Relaxed point defects in Bi3ScS6 (R-3)

Each is one defect in a periodic cell, named by the atoms that it adds and removes. Nearby atoms may have rearranged, and its site needn't be the most stable one. Unless it was free, the lattice is the bulk crystal's, which may come from another functional.

Mn in place of one Bi atom (Bi17MnS36Sc6, charge +3, atomic moments summing to 3.2 μB), loosely relaxed in HSE06:
60
Lattice="5.8703 -10.1676 0 -5.8703 -10.1676 0 0 0 -13.0884" pbc="T T T"
Sc -5.794 -10.079 -13.053
S -0.88 -11.47 -12.324
S -1.315 -15.12 -12.175
S 2.153 -13.891 -12.146
S 3.805 -9.94 -11.571
S 0.75 -1.94 -11.477
Bi 0.858 -9.487 -11.388
Bi -2.753 -6.352 -11.415
Bi 1.753 -4.597 -11.252
S 0.915 -18.728 -11.133
Sc 0.001 -13.276 -10.927
S -0.419 -15.994 -10.647
Bi 4.006 -12.345 -10.389
Bi -3.127 -10.763 -10.376
Mn 4.55 -8.081 -10.418
S 2.224 -7.223 -10.421
S -0.716 -4.963 -10.368
S -1.269 -8.36 -10.306
S -2.112 -13.13 -9.493
S 1.425 -11.889 -9.44
Sc 0.116 -6.828 -8.708
S -0.941 -18.292 -7.998
S 4.606 -11.947 -7.843
S -3.645 -10.492 -7.797
S 1.394 -5.145 -7.309
S 0.808 -8.757 -7.218
S -1.891 -6.439 -7.201
Bi 0.876 -16.337 -6.972
Bi -2.752 -12.888 -6.901
Bi 1.934 -11.532 -6.866
Sc -0.027 -20.241 -6.574
Bi 2.902 -7.34 -6.182
Bi -1.691 -8.828 -6.121
Bi -0.77 -4.088 -6.099
S 2.106 -14.003 -5.905
S -0.636 -11.66 -5.869
S -1.158 -15.313 -5.803
S -4.533 -8.161 -5.346
S 0.825 -1.927 -5.157
S 3.751 -9.782 -5.146
Sc 0.097 -13.623 -4.34
S -1.275 -8.412 -3.534
S 2.238 -6.965 -3.483
S -0.729 -4.656 -3.444
S -2.076 -13.285 -2.981
S 1.361 -11.959 -2.82
S 0.776 -15.425 -2.656
Bi 3.206 -9.625 -2.567
Bi -3.978 -7.929 -2.599
Bi 0.914 -2.614 -2.62
Sc 0.059 -6.704 -2.121
Bi -1.998 -15.69 -1.951
Bi -0.884 -10.79 -1.839
Bi 2.753 -13.989 -1.663
S -0.663 -18.354 -1.532
S 4.609 -11.674 -1.47
S -3.758 -10.339 -1.472
S 0.763 -8.833 -0.842
S -2.213 -6.541 -0.81
S 1.411 -4.988 -0.733

Mn in place of one Bi atom (Bi17MnS36Sc6, charge +2, atomic moments summing to 3.9 μB), relaxed in HSE06:
60
Lattice="5.8703 -10.1676 0 -5.8703 -10.1676 0 0 0 -13.0884" pbc="T T T"
Sc -5.802 -10.094 -13.027
S -0.883 -11.476 -12.31
S -1.373 -15.074 -12.227
S 2.178 -13.841 -12.186
S 3.827 -9.92 -11.535
S 0.754 -1.968 -11.52
Bi 0.859 -9.481 -11.371
Bi -2.803 -6.293 -11.405
S -4.892 -8.592 -11.155
Bi 1.877 -4.651 -11.237
Sc -0.023 -13.333 -10.931
S -0.35 -15.933 -10.68
Bi 4.051 -12.377 -10.405
Bi -3.159 -10.752 -10.394
Mn 4.629 -8.019 -10.437
S 2.234 -7.229 -10.415
S -0.761 -4.96 -10.376
S -1.279 -8.343 -10.323
S -2.137 -13.142 -9.495
S 1.435 -11.942 -9.46
Sc 0.08 -6.799 -8.732
S -0.931 -18.296 -7.984
S 4.611 -11.948 -7.841
S -3.657 -10.495 -7.8
S 1.377 -5.143 -7.296
S 0.788 -8.745 -7.224
S -1.909 -6.437 -7.181
Bi 0.823 -16.367 -6.982
Bi -2.753 -12.897 -6.915
Bi 1.934 -11.543 -6.903
Sc -0.029 -20.237 -6.568
Bi 2.861 -7.356 -6.167
Bi -1.705 -8.819 -6.117
Bi -0.779 -4.089 -6.091
S 2.098 -13.985 -5.908
S -0.644 -11.658 -5.889
S -1.178 -15.312 -5.77
S -4.544 -8.161 -5.333
S 3.744 -9.788 -5.146
S 0.818 -1.923 -5.138
Sc 0.095 -13.601 -4.342
S -1.298 -8.414 -3.526
S 2.224 -7.007 -3.489
S -0.701 -4.669 -3.452
S -2.045 -13.26 -2.922
S 1.357 -11.95 -2.812
S 0.779 -15.416 -2.668
Bi 3.178 -9.602 -2.561
Bi -3.966 -7.918 -2.579
Bi 0.918 -2.616 -2.6
Sc 0.069 -6.716 -2.121
Bi -1.969 -15.712 -1.931
Bi -0.896 -10.826 -1.81
Bi 2.776 -13.995 -1.675
S -0.673 -18.356 -1.518
S 4.614 -11.674 -1.476
S -3.774 -10.347 -1.478
S 0.778 -8.829 -0.824
S -2.207 -6.524 -0.81
S 1.424 -5.01 -0.734

Mn in place of one Bi atom (Bi17MnS36Sc6, charge +1, atomic moments summing to 3.3 μB), relaxed in HSE06:
60
Lattice="5.8703 -10.1676 0 -5.8703 -10.1676 0 0 0 -13.0884" pbc="T T T"
S 2.151 -13.899 -12.261
S -0.805 -11.561 -12.299
S -1.279 -15.594 -12.059
S 0.774 -1.918 -11.558
S -4.821 -8.497 -11.353
Bi -2.845 -6.175 -11.411
S 4.067 -9.62 -11.337
Bi 0.916 -9.448 -11.348
Bi 1.914 -4.73 -11.298
Sc -0.035 -13.561 -10.931
Bi -3.113 -10.739 -10.467
Mn -0.973 -17.637 -10.394
Bi 4.119 -12.226 -10.449
S -1.229 -8.369 -10.368
S -0.773 -4.86 -10.372
S 2.138 -7.135 -10.264
S 0.437 -15.728 -9.666
S -2.175 -13.146 -9.562
S 1.383 -11.932 -9.567
Sc 0.02 -6.776 -8.75
S -0.934 -18.285 -7.965
S 4.56 -11.933 -7.908
S -3.705 -10.471 -7.895
S 1.3 -5.144 -7.264
S 0.731 -8.698 -7.203
S -2.023 -6.449 -7.234
Bi 0.756 -16.319 -7.041
Bi -2.813 -12.925 -6.982
Bi 1.828 -11.512 -7.001
Sc 5.829 -10.105 -6.581
Bi -1.847 -8.826 -6.143
Bi 2.813 -7.373 -6.147
Bi -0.85 -4.095 -6.119
S 2.01 -13.925 -5.956
S -1.297 -15.203 -5.885
S -0.728 -11.649 -5.916
S -4.547 -8.343 -5.271
S 3.675 -9.832 -5.211
S 0.757 -1.974 -5.175
Sc 0.013 -13.592 -4.368
S -1.297 -8.438 -3.566
S -0.722 -4.72 -3.512
S 2.293 -7.001 -3.447
S 0.727 -15.476 -2.75
S -2.034 -13.291 -2.782
S 1.312 -11.991 -2.831
Bi -3.91 -8.009 -2.661
Bi 3.125 -9.588 -2.618
Bi 0.871 -2.663 -2.596
Sc 0.059 -6.758 -2.14
Bi -0.89 -10.911 -1.757
Bi -1.864 -15.739 -1.692
Bi 2.764 -14.087 -1.74
S -0.692 -18.417 -1.641
S -3.794 -10.407 -1.526
S 4.561 -11.723 -1.445
S 0.806 -8.837 -0.821
S -2.177 -6.491 -0.835
S 1.365 -5.016 -0.777
Sc 0.041 -20.256 -0.001

Mn in place of one Bi atom (Bi17MnS36Sc6, atomic moments summing to 3.9 μB), relaxed in HSE06:
60
Lattice="5.8703 -10.1676 0 -5.8703 -10.1676 0 0 0 -13.0884" pbc="T T T"
Sc -0.011 -20.213 -13.046
S -1.36 -15.413 -12.269
S 2.143 -13.882 -12.275
S -0.756 -11.556 -12.254
S -4.597 -8.443 -11.56
S 0.788 -1.869 -11.553
Bi -2.803 -6.149 -11.378
Bi 1.957 -4.717 -11.368
Bi 0.954 -9.365 -11.318
S 4.08 -9.599 -11.21
Sc -0.038 -13.651 -10.96
Bi -3.04 -10.783 -10.487
Bi 4.108 -12.243 -10.441
S -1.238 -8.348 -10.359
Mn -0.548 -17.934 -10.259
S 2.09 -7.082 -10.27
S -0.739 -4.797 -10.332
S 0.574 -15.869 -9.66
S -2.163 -13.213 -9.558
S 1.394 -12.003 -9.567
Sc -0.003 -6.741 -8.768
S -0.866 -18.315 -7.925
S 4.558 -11.933 -7.897
S -3.697 -10.478 -7.911
S 0.702 -8.694 -7.218
S -2.056 -6.452 -7.214
S 1.271 -5.161 -7.207
Bi 0.782 -16.31 -7.009
Bi -2.803 -12.972 -6.973
Bi 1.833 -11.51 -7.032
Sc -0.007 -20.308 -6.558
Bi -1.878 -8.853 -6.139
Bi 2.731 -7.37 -6.123
Bi -0.881 -4.092 -6.098
S 1.997 -13.895 -5.956
S -0.742 -11.639 -5.954
S -1.332 -15.164 -5.872
S 3.688 -9.841 -5.221
S -4.531 -8.412 -5.229
S 0.759 -2.012 -5.164
Sc -0.012 -13.552 -4.376
S -1.368 -8.479 -3.541
S 2.129 -7.121 -3.547
S -0.77 -4.707 -3.509
S 0.718 -15.447 -2.78
S -2.046 -13.194 -2.78
S 1.278 -11.952 -2.841
Bi 3.091 -9.587 -2.643
Bi -3.967 -8.023 -2.637
Bi 0.847 -2.637 -2.555
Sc -0.007 -6.774 -2.179
Bi 2.744 -14.094 -1.752
Bi -1.886 -15.659 -1.732
Bi -0.898 -10.902 -1.713
S -0.752 -18.389 -1.625
S -3.845 -10.419 -1.521
S 4.542 -11.711 -1.413
S 0.818 -8.782 -0.782
S -2.193 -6.456 -0.847
S 1.327 -5.029 -0.843

Mn in place of one Bi atom (Bi17MnS36Sc6, charge -1, atomic moments summing to 4.7 μB), relaxed in HSE06:
60
Lattice="5.8703 -10.1676 0 -5.8703 -10.1676 0 0 0 -13.0884" pbc="T T T"
Sc -0.022 -20.255 -13.028
S 2.146 -13.896 -12.256
S -0.759 -11.546 -12.278
S -1.32 -15.434 -12.224
S -4.667 -8.5 -11.471
S 0.725 -1.888 -11.518
S 3.849 -9.799 -11.426
Bi 0.923 -9.476 -11.332
Bi -2.825 -6.237 -11.318
Bi 1.957 -4.715 -11.322
Sc -0.026 -13.608 -10.902
Bi 4.02 -12.259 -10.485
Bi -3.17 -10.609 -10.498
Mn -0.923 -17.749 -10.395
S -1.267 -8.346 -10.296
S 2.167 -7.117 -10.292
S -0.701 -4.883 -10.344
S 0.639 -15.693 -9.601
S -2.179 -13.196 -9.571
S 1.34 -11.883 -9.557
Sc 0.043 -6.761 -8.762
S -0.848 -18.295 -7.932
S 4.543 -11.9 -7.903
S -3.708 -10.449 -7.912
S 0.756 -8.695 -7.206
S -2.014 -6.453 -7.209
S 1.305 -5.161 -7.216
Bi 0.802 -16.275 -7.069
Bi -2.764 -12.991 -7.016
Bi 1.873 -11.476 -7.002
Sc -0.022 -20.28 -6.573
Bi -1.893 -8.848 -6.133
Bi 2.801 -7.393 -6.143
Bi -0.851 -4.073 -6.118
S 2.031 -13.878 -5.95
S -1.303 -15.138 -5.904
S -0.724 -11.639 -5.949
S 3.7 -9.836 -5.185
S -4.483 -8.467 -5.197
S 0.755 -2.004 -5.178
Sc 0.016 -13.553 -4.375
S -1.346 -8.461 -3.543
S 2.163 -7.11 -3.529
S -0.75 -4.722 -3.524
S 0.739 -15.457 -2.778
S -2.009 -13.222 -2.777
S 1.304 -11.959 -2.835
Bi 3.089 -9.568 -2.605
Bi -3.937 -8.046 -2.618
Bi 0.861 -2.651 -2.592
Sc 0.02 -6.767 -2.167
Bi -1.881 -15.673 -1.703
Bi 2.77 -14.124 -1.723
Bi -0.873 -10.897 -1.733
S -0.732 -18.398 -1.589
S 4.579 -11.735 -1.486
S -3.838 -10.446 -1.518
S 0.806 -8.801 -0.802
S -2.173 -6.465 -0.815
S 1.358 -5.036 -0.822

Mn in place of one Bi atom (Bi17MnS36Sc6, charge -2, atomic moments summing to 4 μB), relaxed in HSE06:
60
Lattice="5.8703 -10.1676 0 -5.8703 -10.1676 0 0 0 -13.0884" pbc="T T T"
Sc -0.024 -20.275 -13.045
S 2.142 -13.896 -12.262
S -0.771 -11.545 -12.274
S -1.318 -15.515 -12.164
S -4.657 -8.501 -11.507
S 0.724 -1.899 -11.536
S 3.853 -9.783 -11.436
Bi 0.899 -9.482 -11.355
Bi -2.826 -6.22 -11.328
Bi 1.959 -4.742 -11.295
Sc -0.04 -13.617 -10.925
Bi 3.992 -12.236 -10.502
Bi -3.162 -10.641 -10.528
Mn -0.869 -17.679 -10.435
S -1.279 -8.354 -10.302
S 2.141 -7.119 -10.256
S -0.716 -4.877 -10.333
S 0.711 -15.66 -9.578
S -2.186 -13.204 -9.574
S 1.331 -11.884 -9.562
Sc 0.023 -6.766 -8.762
S -0.826 -18.278 -7.959
S 4.517 -11.872 -7.916
S -3.712 -10.457 -7.936
S 0.751 -8.686 -7.191
S -2.024 -6.449 -7.201
S 1.291 -5.166 -7.207
Bi 0.817 -16.272 -7.037
Bi -2.785 -12.973 -6.994
Bi 1.878 -11.478 -6.993
Sc -0.01 -20.275 -6.581
Bi -1.914 -8.845 -6.137
Bi 2.813 -7.388 -6.147
Bi -0.827 -4.046 -6.079
S -1.308 -15.13 -5.888
S 2.026 -13.865 -5.913
S -0.748 -11.633 -5.919
S 3.7 -9.844 -5.209
S -4.489 -8.456 -5.207
S 0.782 -1.997 -5.198
Sc -0.004 -13.545 -4.345
S -1.336 -8.473 -3.548
S 2.186 -7.088 -3.532
S -0.811 -4.753 -3.522
S 1.279 -11.946 -2.815
S 0.721 -15.455 -2.75
S -1.99 -13.218 -2.71
Bi 3.038 -9.646 -2.611
Bi -3.929 -7.955 -2.602
Bi 0.985 -2.725 -2.539
Sc 0.026 -6.767 -2.184
Bi -0.974 -10.821 -1.768
Bi -1.89 -15.794 -1.7
Bi 2.823 -14.069 -1.738
S -0.712 -18.428 -1.633
S -3.865 -10.477 -1.562
S 4.591 -11.747 -1.516
S 0.874 -8.764 -0.812
S -2.157 -6.47 -0.826
S 1.356 -5.043 -0.82

Ce in place of one Sc atom (Bi18CeS36Sc5, charge +1), relaxed in r2SCAN+rVV10:
60
Lattice="5.8703 -10.1676 0 -5.8703 -10.1676 0 0 0 -13.0884" pbc="T T T"
Ce -0.001 -0.001 -13.087
S -1.327 -15.292 -12.277
S 2.167 -13.848 -12.276
S -0.815 -11.538 -12.284
S -4.535 -8.515 -11.451
S 3.769 -9.84 -11.409
S 0.756 -1.984 -11.407
Bi 0.86 -9.503 -11.298
Bi -2.797 -6.175 -11.306
Bi 1.929 -4.662 -11.307
Sc 0 -13.556 -10.923
Bi -0.907 -17.557 -10.433
Bi 3.915 -12.35 -10.43
Bi -3.005 -10.762 -10.427
S 2.037 -7.108 -10.266
S -0.73 -4.85 -10.267
S -1.314 -8.385 -10.22
S 0.801 -15.552 -9.521
S -2.145 -13.272 -9.532
S 1.309 -11.838 -9.529
Sc -0.003 -6.782 -8.717
S -0.809 -18.302 -7.888
S 4.527 -11.904 -7.884
S -3.697 -10.477 -7.881
S 0.731 -8.71 -7.177
S -2.046 -6.455 -7.182
S 1.308 -5.174 -7.228
Bi 0.905 -16.257 -6.93
Bi -2.802 -13.012 -6.938
Bi 1.884 -11.411 -6.938
Sc -0.001 -0.001 -6.543
Bi -0.909 -4.081 -6.155
Bi -1.886 -8.927 -6.148
Bi 2.798 -7.324 -6.148
S -1.311 -15.164 -5.858
S 2.044 -13.882 -5.903
S -0.735 -11.628 -5.908
S 3.694 -9.862 -5.205
S -4.53 -8.432 -5.203
S 0.808 -2.035 -5.197
Sc 0 -13.555 -4.37
S -1.313 -8.5 -3.557
S 2.143 -7.066 -3.554
S -0.805 -4.785 -3.566
S 1.31 -11.952 -2.866
S 0.727 -15.486 -2.819
S -2.04 -13.23 -2.82
Bi 3.002 -9.579 -2.66
Bi -3.922 -7.986 -2.657
Bi 0.906 -2.779 -2.653
Sc -0.003 -6.781 -2.165
Bi -1.933 -15.676 -1.779
Bi 2.795 -14.163 -1.781
Bi -0.863 -10.833 -1.788
S -0.759 -18.354 -1.681
S -3.773 -10.497 -1.679
S 4.532 -11.822 -1.635
S 0.81 -8.8 -0.803
S -2.17 -6.489 -0.81
S 1.324 -5.045 -0.81

Ce in place of one Sc atom (Bi18CeS36Sc5, charge -1, atomic moments summing to 1.6 μB), relaxed in r2SCAN+rVV10:
60
Lattice="5.8703 -10.1676 0 -5.8703 -10.1676 0 0 0 -13.0884" pbc="T T T"
S -1.354 -15.249 -12.282
S 2.143 -13.896 -12.288
S -0.76 -11.533 -12.291
S -4.568 -8.568 -11.579
S 3.834 -9.834 -11.545
S 0.725 -1.913 -11.519
Bi 0.946 -9.489 -11.312
Bi -2.83 -6.248 -11.312
Bi 1.887 -4.588 -11.322
Sc 0.014 -13.558 -10.909
Bi -0.935 -17.559 -10.574
Bi 3.935 -12.371 -10.58
Bi -2.981 -10.72 -10.568
S -1.295 -8.376 -10.264
S 2.029 -7.084 -10.321
S -0.738 -4.853 -10.316
S 0.824 -15.568 -9.576
S -2.155 -13.273 -9.595
S 1.319 -11.817 -9.582
Sc 0.004 -6.767 -8.752
S -1.028 -18.174 -7.978
S 4.461 -12.11 -7.97
S -3.493 -10.415 -7.972
S 1.311 -5.167 -7.254
S 0.722 -8.702 -7.208
S -2.02 -6.421 -7.203
Bi -2.785 -13.036 -6.979
Bi 0.921 -16.262 -6.943
Bi 1.853 -11.432 -6.943
Ce -5.869 -10.167 -6.546
Bi -1.851 -8.901 -6.144
Bi 2.788 -7.298 -6.109
Bi -0.918 -4.072 -6.147
S 2.022 -13.914 -5.885
S -0.72 -11.633 -5.88
S -1.308 -15.168 -5.834
S 3.497 -9.92 -5.117
S -4.459 -8.225 -5.118
S 1.028 -2.159 -5.111
Sc -0.002 -13.568 -4.336
S -1.316 -8.518 -3.506
S 2.157 -7.062 -3.493
S -0.821 -4.767 -3.513
S 0.74 -15.482 -2.772
S -2.027 -13.252 -2.768
S 1.297 -11.959 -2.824
Bi 2.983 -9.615 -2.52
Bi -3.934 -7.965 -2.509
Bi 0.935 -2.776 -2.515
Sc -0.011 -6.777 -2.179
Bi -1.885 -15.746 -1.766
Bi 2.833 -14.088 -1.777
Bi -0.944 -10.846 -1.777
S -0.723 -18.423 -1.569
S 4.57 -11.768 -1.508
S -3.832 -10.502 -1.544
S 0.763 -8.803 -0.798
S -2.141 -6.439 -0.8
S 1.356 -5.085 -0.806
Sc 0.001 0 0

Ce in place of one Sc atom (Bi18CeS36Sc5, charge -2, atomic moments summing to 1 μB), relaxed in r2SCAN+rVV10:
60
Lattice="5.8703 -10.1676 0 -5.8703 -10.1676 0 0 0 -13.0884" pbc="T T T"
S -1.384 -15.232 -12.291
S 2.102 -13.905 -12.323
S -0.768 -11.524 -12.297
S 3.775 -9.835 -11.625
S -4.6 -8.574 -11.546
S 0.711 -1.912 -11.523
Bi 0.887 -9.477 -11.289
Bi -2.861 -6.226 -11.298
Bi 1.885 -4.598 -11.311
Sc -0.003 -13.556 -10.91
Bi 3.894 -12.342 -10.635
Bi -0.97 -17.579 -10.547
Bi -3.016 -10.732 -10.541
S 1.98 -7.066 -10.305
S -0.786 -4.834 -10.29
S -1.337 -8.344 -10.215
S 0.77 -15.6 -9.603
S -2.162 -13.267 -9.598
S 1.312 -11.817 -9.591
Sc -0.022 -6.713 -8.698
S 4.464 -12.056 -8.058
S -3.513 -10.458 -7.971
S 4.671 -8.149 -8.048
S 0.68 -8.684 -7.207
S 1.258 -5.136 -7.185
Bi 1.228 -16.59 -7.076
S -1.944 -6.357 -6.976
Bi -2.772 -13.176 -6.908
Bi 1.885 -11.365 -6.931
Ce -0.004 -0.008 -6.539
Bi -1.885 -8.97 -6.159
Bi 2.775 -7.163 -6.183
S 1.94 -13.985 -6.113
Bi -1.235 -3.727 -6.008
S -1.255 -15.201 -5.896
S -0.677 -11.653 -5.883
S 3.505 -9.876 -5.117
S -4.651 -12.188 -5.037
S -4.468 -8.279 -5.037
Sc 0.022 -13.619 -4.385
S -1.31 -8.516 -3.502
S 2.164 -7.067 -3.494
S -0.766 -4.732 -3.485
S 1.341 -11.991 -2.871
S 0.789 -15.5 -2.798
S -1.976 -13.269 -2.776
Bi 3.016 -9.605 -2.546
Bi -3.891 -7.99 -2.46
Bi 0.975 -2.758 -2.538
Sc 0.005 -6.779 -2.181
Bi -1.881 -15.742 -1.778
Bi 2.866 -14.109 -1.792
Bi -0.886 -10.855 -1.799
S -0.706 -18.423 -1.569
S 4.603 -11.759 -1.543
S -3.772 -10.496 -1.465
S 0.77 -8.809 -0.792
S -2.1 -6.434 -0.766
S 1.387 -5.107 -0.798
Sc -5.869 -10.167 0.001

Ce in place of one Sc atom (Bi18CeS36Sc5, atomic moments summing to 0.9 μB), relaxed in r2SCAN+rVV10:
60
Lattice="5.8703 -10.1676 0 -5.8703 -10.1676 0 0 0 -13.0884" pbc="T T T"
Sc 5.869 -10.167 -13.086
S -1.347 -15.267 -12.28
S 2.146 -13.881 -12.278
S -0.781 -11.539 -12.292
S -4.563 -8.564 -11.584
S 3.831 -9.839 -11.537
S 0.727 -1.924 -11.533
Bi 0.93 -9.481 -11.317
Bi -2.815 -6.249 -11.321
Bi 1.873 -4.605 -11.322
Sc -0.002 -13.558 -10.92
Bi -0.926 -17.574 -10.567
Bi 3.94 -12.357 -10.56
Bi -3.01 -10.732 -10.565
S -1.302 -8.38 -10.272
S 2.031 -7.096 -10.327
S -0.735 -4.854 -10.32
S 0.816 -15.566 -9.571
S -2.157 -13.266 -9.583
S 1.315 -11.829 -9.575
Sc 0.001 -6.778 -8.772
S -0.988 -18.145 -7.964
S 4.472 -12.122 -7.959
S -3.493 -10.414 -7.963
S 1.326 -5.186 -7.268
S 0.715 -8.709 -7.214
S -2.04 -6.434 -7.227
Bi 0.871 -16.193 -6.963
Bi -2.751 -13.007 -6.977
Bi 1.842 -11.459 -6.97
Ce 5.866 -10.166 -6.538
Bi -1.85 -8.872 -6.113
Bi 2.744 -7.323 -6.105
Bi -0.88 -4.139 -6.12
S 2.033 -13.899 -5.858
S -0.721 -11.623 -5.867
S -1.332 -15.146 -5.814
S 3.483 -9.92 -5.118
S -4.478 -8.21 -5.123
S 0.98 -2.189 -5.116
Sc -0.006 -13.555 -4.309
S -1.318 -8.505 -3.51
S 2.154 -7.065 -3.497
S -0.824 -4.769 -3.511
S 0.732 -15.479 -2.762
S -2.037 -13.24 -2.756
S 1.297 -11.955 -2.807
Bi 3.004 -9.604 -2.517
Bi -3.946 -7.975 -2.523
Bi 0.919 -2.762 -2.515
Sc -0.003 -6.776 -2.164
Bi -1.878 -15.731 -1.76
Bi 2.811 -14.086 -1.76
Bi -0.938 -10.854 -1.768
S -0.729 -18.411 -1.554
S -3.836 -10.495 -1.552
S 4.558 -11.769 -1.498
S 0.771 -8.796 -0.792
S -2.151 -6.452 -0.802
S 1.344 -5.07 -0.8

Ce in place of one Sc atom (Bi18CeS36Sc5, charge -3, atomic moments summing to 1.6 μB), loosely relaxed in r2SCAN+rVV10:
60
Lattice="5.8703 -10.1676 0 -5.8703 -10.1676 0 0 0 -13.0884" pbc="T T T"
S -1.379 -15.26 -12.281
S 2.11 -13.905 -12.31
S -0.816 -11.537 -12.303
S 3.815 -9.816 -11.577
S -4.59 -8.563 -11.569
S 0.735 -1.912 -11.527
Bi 0.919 -9.526 -11.265
Bi -2.887 -6.245 -11.293
Bi 1.902 -4.589 -11.282
Sc -0.005 -13.55 -10.92
Bi 3.906 -12.377 -10.666
Bi -0.989 -17.545 -10.563
Bi -2.963 -10.711 -10.565
S 1.996 -7.087 -10.305
S -0.762 -4.848 -10.311
S -1.306 -8.354 -10.236
S 0.815 -15.576 -9.613
S -2.154 -13.254 -9.604
S 1.343 -11.835 -9.605
Sc -0.007 -6.731 -8.697
S -1.181 -18.266 -8.021
S 4.451 -12.097 -8.042
S -3.494 -10.448 -7.97
S 0.691 -8.688 -7.198
S 1.245 -5.126 -7.187
Bi 1.173 -16.539 -7.058
S -1.962 -6.36 -7.035
Bi -2.784 -13.16 -6.92
Bi 1.904 -11.381 -6.911
Ce -0.003 -0.013 -6.538
Bi -1.904 -8.955 -6.177
Bi 2.787 -7.175 -6.171
S 1.958 -13.979 -6.047
Bi -1.179 -3.769 -6.011
S -1.245 -15.208 -5.893
S -0.689 -11.647 -5.892
S -4.664 -12.243 -5.068
S 3.489 -9.884 -5.126
S -4.456 -8.246 -5.059
Sc 0.005 -13.596 -4.38
S -1.335 -8.493 -3.491
S 2.157 -7.072 -3.49
S -0.821 -4.765 -3.471
S 0.76 -15.485 -2.774
S -1.987 -13.245 -2.765
S 1.307 -11.98 -2.843
Bi 2.953 -9.632 -2.527
Bi 1.007 -2.81 -2.521
Bi -3.901 -7.947 -2.434
Sc 0.009 -6.784 -2.17
Bi -1.9 -15.761 -1.809
Bi 2.902 -14.085 -1.798
Bi -0.934 -10.79 -1.832
S -0.725 -18.426 -1.572
S 4.593 -11.773 -1.526
S -3.816 -10.519 -1.522
S 0.832 -8.788 -0.782
S -2.112 -6.444 -0.775
S 1.378 -5.079 -0.799
Sc 0.002 -0.001 -0.006

Ce in place of one Sc atom (Bi18CeS36Sc5, charge +1), relaxed in HSE06:
60
Lattice="5.8703 -10.1676 0 -5.8703 -10.1676 0 0 0 -13.0884" pbc="T T T"
S -1.35 -15.278 -12.262
S 2.166 -13.879 -12.263
S -0.789 -11.523 -12.273
S -4.567 -8.565 -11.575
S 3.84 -9.844 -11.524
S 0.733 -1.919 -11.524
Bi 0.9 -9.455 -11.339
Bi -2.771 -6.234 -11.347
Bi 1.866 -4.649 -11.347
Sc 0 -13.554 -10.919
Bi -0.883 -17.605 -10.55
Bi 3.955 -12.307 -10.542
Bi -3.058 -10.746 -10.544
S -1.296 -8.375 -10.266
S 2.029 -7.098 -10.317
S -0.727 -4.861 -10.313
S 0.795 -15.578 -9.56
S -2.164 -13.242 -9.573
S 1.345 -11.836 -9.567
Sc 0.004 -6.78 -8.76
S -0.879 -18.23 -7.95
S 4.504 -12 -7.942
S -3.599 -10.449 -7.944
S 0.715 -8.694 -7.153
S -2.019 -6.442 -7.165
S 1.313 -5.201 -7.207
Bi 0.882 -16.178 -6.988
Bi -2.729 -13.022 -7.001
Bi 1.829 -11.466 -6.993
Ce 0.001 0 -6.545
Bi -1.827 -8.868 -6.094
Bi 2.731 -7.311 -6.088
Bi -0.88 -4.156 -6.101
S -1.31 -15.134 -5.882
S 2.022 -13.893 -5.924
S -0.712 -11.641 -5.934
S 3.601 -9.886 -5.145
S -4.503 -8.336 -5.146
S 0.88 -2.104 -5.139
Sc -0.001 -13.556 -4.328
S -1.343 -8.498 -3.521
S 2.166 -7.093 -3.515
S -0.793 -4.757 -3.528
S 0.729 -15.475 -2.774
S -2.027 -13.237 -2.773
S 1.299 -11.961 -2.822
Bi 3.06 -9.588 -2.545
Bi -3.955 -8.029 -2.546
Bi 0.884 -2.73 -2.538
Sc 0.002 -6.78 -2.169
Bi -0.897 -10.881 -1.75
Bi -1.865 -15.685 -1.741
Bi 2.773 -14.102 -1.741
S -0.731 -18.416 -1.563
S -3.838 -10.491 -1.564
S 4.569 -11.771 -1.512
S 0.792 -8.812 -0.817
S -2.164 -6.457 -0.825
S 1.35 -5.055 -0.826
Sc 0.001 0 0

Ce in place of one Sc atom (Bi18CeS36Sc5, atomic moments summing to 1 μB), relaxed in HSE06:
60
Lattice="5.8703 -10.1676 0 -5.8703 -10.1676 0 0 0 -13.0884" pbc="T T T"
Sc 5.868 -10.167 -13.086
S -1.365 -15.259 -12.273
S 2.152 -13.901 -12.271
S -0.764 -11.524 -12.284
S -4.572 -8.573 -11.562
S 3.845 -9.843 -11.51
S 0.725 -1.913 -11.511
Bi 0.91 -9.466 -11.335
Bi -2.787 -6.241 -11.343
Bi 1.866 -4.634 -11.343
Sc -0.002 -13.557 -10.926
Bi -0.902 -17.585 -10.548
Bi 3.945 -12.331 -10.539
Bi -3.036 -10.745 -10.542
S -1.292 -8.375 -10.289
S 2.023 -7.092 -10.343
S -0.734 -4.865 -10.339
S 0.792 -15.571 -9.578
S -2.156 -13.246 -9.59
S 1.332 -11.843 -9.582
Sc 0.002 -6.778 -8.772
S -0.962 -18.128 -7.958
S 4.453 -12.118 -7.952
S -3.48 -10.437 -7.953
S 0.713 -8.697 -7.195
S -2.027 -6.439 -7.209
S 1.316 -5.193 -7.249
Bi 0.839 -16.175 -6.979
Bi -2.716 -12.99 -6.995
Bi 1.839 -11.499 -6.987
Ce 5.866 -10.167 -6.54
Bi -1.845 -8.833 -6.095
Bi 2.71 -7.341 -6.087
Bi -0.847 -4.158 -6.103
S 2.021 -13.893 -5.875
S -0.718 -11.635 -5.888
S -1.322 -15.139 -5.833
S 3.472 -9.897 -5.127
S -4.458 -8.215 -5.13
S 0.955 -2.206 -5.122
Sc -0.007 -13.555 -4.31
S -1.336 -8.491 -3.501
S 2.151 -7.086 -3.491
S -0.799 -4.763 -3.504
S 1.286 -11.958 -2.792
S 0.729 -15.469 -2.744
S -2.029 -13.244 -2.74
Bi 3.03 -9.59 -2.539
Bi -3.951 -8.002 -2.544
Bi 0.895 -2.749 -2.534
Sc -0.003 -6.777 -2.157
Bi -1.871 -15.701 -1.74
Bi 2.782 -14.093 -1.739
Bi -0.918 -10.869 -1.748
S -0.729 -18.422 -1.574
S -3.851 -10.491 -1.575
S 4.567 -11.761 -1.521
S 0.755 -8.811 -0.799
S -2.157 -6.432 -0.81
S 1.361 -5.077 -0.808
